Relaxed surfaces of CuV8O20 (P2/m)

Miller indices refer to the conventional cell with roughly a = 11.6 Å, b = 3.6 Å, c = 9.2 Å, beta = 110.5°. A slab's termination, or an adsorbate's site, needn't be the most stable one. Unless it was free, the lattice is the bulk crystal's, which may come from another functional.

A (001) slab (2 Cu, 40 O and 16 V atoms, net moment 2 μB), relaxed in r2SCAN with the first 28 atoms held:
58
Lattice="3.6119 0 0 0 11.57 0 0 0 29.804" pbc="T T F"
O 0 9.978 11.735
O 0 1.681 11.783
O 1.806 4.03 11.799
O 1.806 7.25 11.763
V 1.806 7.454 13.306
V 0 9.821 13.285
V 0 1.66 13.4
V 1.806 4.033 13.424
O 1.806 9.417 13.627
O 0 3.634 13.723
O 0 7.811 13.749
O 1.806 2.023 13.833
O 1.806 5.721 13.944
O 0 11.524 13.897
O 1.806 3.882 15.86
O 0 9.649 15.907
O 1.806 7.58 15.971
O 0 1.792 16.055
O 0 5.969 16.081
O 1.806 0.186 16.177
V 1.806 5.57 16.38
V 0 7.943 16.404
V 1.806 2.149 16.498
V 0 11.352 16.519
O 1.806 2.353 18.041
O 1.806 5.573 18.005
O 0 7.922 18.021
O 0 11.196 18.069
O 1.806 0.655 7.25
O 0 6.413 7.302
O 0 2.736 7.399
O 1.806 4.315 7.36
O 1.806 8.533 7.51
O 0 10.113 7.5
V 1.806 2.331 7.799
V 0 4.727 7.808
V 0 8.128 7.927
V 1.806 10.525 7.908
O 1.806 2.331 9.415
O 0 4.691 9.425
O 0 7.979 9.475
O 1.806 10.71 9.453
Cu 0 3.211 10.632
Cu 0 6.392 19.172
O 0 1.624 20.329
O 0 4.912 20.379
O 1.806 7.272 20.389
O 1.806 10.463 20.351
V 0 1.475 21.877
V 1.806 10.648 21.896
V 0 4.876 21.996
V 1.806 7.273 22.005
O 1.806 1.07 22.294
O 0 11.06 22.304
O 1.806 5.288 22.444
O 0 6.867 22.405
O 0 3.19 22.502
O 1.806 8.948 22.554

A (100) slab (2 Cu, 40 O and 16 V atoms, net moment 2 μB), relaxed in r2SCAN with the first 38 atoms held:
58
Lattice="3.6119 0 0 0 9.1581 0 0 0 37.313" pbc="T T F"
O 1.806 9.116 12.04
O 0 2.048 12.554
O 1.806 6.516 12.875
V 1.806 2.188 13.032
Cu 0 5.114 13.236
V 1.806 8.04 13.44
O 1.806 3.712 13.598
O 0 8.181 13.919
O 1.806 1.112 14.433
O 0 5.68 15.07
O 1.806 7.72 15.466
V 0 7.188 15.654
V 1.806 1.103 16.28
O 0 0.563 16.459
O 1.806 2.62 16.628
O 0 7.057 17.427
O 1.806 0.116 18.006
O 0 4.491 18.12
V 0 0.296 18.504
V 0 5.888 18.809
O 0 1.693 19.193
O 1.806 6.068 19.307
O 0 8.285 19.886
O 1.806 3.564 20.685
O 0 5.621 20.854
V 1.806 5.081 21.033
V 0 8.155 21.659
O 1.806 7.622 21.847
O 0 0.504 22.243
O 1.806 5.072 22.88
O 0 7.162 23.394
O 1.806 2.472 23.715
V 1.806 7.302 23.873
Cu 0 1.07 24.077
V 1.806 3.996 24.281
O 1.806 8.826 24.438
O 0 4.136 24.759
O 1.806 6.226 25.273
O 0 1.87 6.662
V 0 1.56 8.195
O 1.806 0.953 8.452
O 0 3.087 9.037
O 1.806 7.596 9.799
O 0 0.493 10.072
V 1.806 9.109 10.175
V 0 3.041 10.856
O 1.806 2.516 11.006
O 0 4.566 11.396
O 0 1.618 25.917
O 1.806 3.668 26.307
V 0 3.143 26.457
V 1.806 6.233 27.138
O 0 5.691 27.241
O 1.806 7.746 27.514
O 0 3.097 28.276
O 1.806 5.231 28.861
V 0 4.624 29.118
O 0 4.314 30.651

A (20-1) slab (2 Cu, 40 O and 16 V atoms, net moment 1.9 μB), relaxed in r2SCAN with the first 24 atoms held:
58
Lattice="3.6119 0 0 0 17.9222 0 0 0 24.4309" pbc="T T F"
V 0 3.114 10.117
V 1.806 11.982 10.136
O 0 1.559 10.563
O 1.806 17.025 10.582
O 1.806 6.198 10.728
O 0 8.171 10.719
O 1.806 10.564 10.776
O 0 15.068 10.757
V 0 6.642 11.016
V 1.806 15.469 11.053
O 0 4.082 11.607
O 1.806 13.093 11.612
O 0 6.547 12.824
O 1.806 15.459 12.819
V 0 3.987 13.415
V 1.806 13.083 13.378
O 1.806 0.066 13.655
O 0 2.458 13.712
O 1.806 4.431 13.703
O 0 13.484 13.674
O 1.806 11.527 13.849
O 0 9.07 13.867
V 0 7.515 14.314
V 1.806 16.569 14.295
O 1.806 2.542 6.192
O 0 11.423 6.165
O 1.806 5.012 7.273
O 0 13.826 7.333
V 1.806 3.3 7.563
V 0 12.09 7.579
O 0 2.99 8.118
O 1.806 11.76 8.149
O 1.806 7.546 8.193
O 0 16.463 8.385
V 1.806 6.09 8.75
V 0 14.883 8.803
O 0 5.739 9.2
O 1.806 14.545 9.243
O 1.806 3.441 9.676
O 0 12.353 9.722
Cu 0 17.832 9.703
Cu 0 10.72 14.728
O 0 16.198 14.709
O 1.806 7.188 14.754
O 0 4.89 15.231
O 1.806 14.007 15.188
V 0 13.668 15.628
V 1.806 4.539 15.681
O 0 12.088 16.046
O 1.806 3.083 16.238
O 0 7.639 16.313
O 1.806 16.791 16.282
V 1.806 7.33 16.868
V 0 16.461 16.852
O 0 14.726 17.098
O 1.806 5.617 17.158
O 1.806 8.087 18.239
O 0 17.128 18.266

A (10-1) slab (2 Cu, 40 O and 16 V atoms, net moment 2 μB), relaxed in r2SCAN with the first 34 atoms held:
58
Lattice="3.6119 0 0 0 11.986 0 0 0 32.0035" pbc="T T F"
O 0 10.087 11.59
O 0 7.367 11.83
Cu 0 0 11.86
O 0 4.619 11.891
O 0 1.899 12.131
V 0 8.914 12.704
O 1.806 8.857 13.266
O 1.806 11.715 13.282
V 0 5.37 13.538
O 1.806 5.897 13.588
O 0 10.061 14.343
V 1.806 10.553 14.42
O 0 4.151 14.507
O 0 7.106 14.652
V 1.806 7.037 15.217
O 1.806 2.003 15.563
O 1.806 8.704 16.013
O 1.806 11.36 15.991
O 1.806 6.075 16.441
V 1.806 1.041 16.786
O 0 0.973 17.351
O 0 3.927 17.496
V 1.806 9.511 17.584
O 0 10.004 17.661
O 1.806 2.182 18.416
V 0 2.709 18.466
O 1.806 8.349 18.721
O 1.806 11.207 18.737
V 0 11.15 19.3
O 0 6.179 19.873
O 0 3.46 20.113
Cu 0 8.079 20.143
O 0 0.711 20.173
O 0 9.978 20.414
O 1.806 6.433 7.041
O 1.806 3.747 7.525
O 1.806 1.037 7.766
V 1.806 5.427 8.229
V 1.806 2.37 8.592
O 0 5.36 8.787
O 0 2.345 9.202
O 0 8.24 9.296
O 1.806 6.355 9.966
V 0 6.895 10.089
O 1.806 3.17 10.49
V 0 3.085 11.026
V 0 4.994 20.978
O 1.806 4.909 21.513
V 0 1.183 21.915
O 1.806 1.724 22.038
O 0 11.825 22.707
O 0 5.733 22.801
O 0 2.719 23.217
V 1.806 5.709 23.412
V 1.806 2.651 23.774
O 1.806 7.041 24.237
O 1.806 4.331 24.479
O 1.806 1.646 24.962
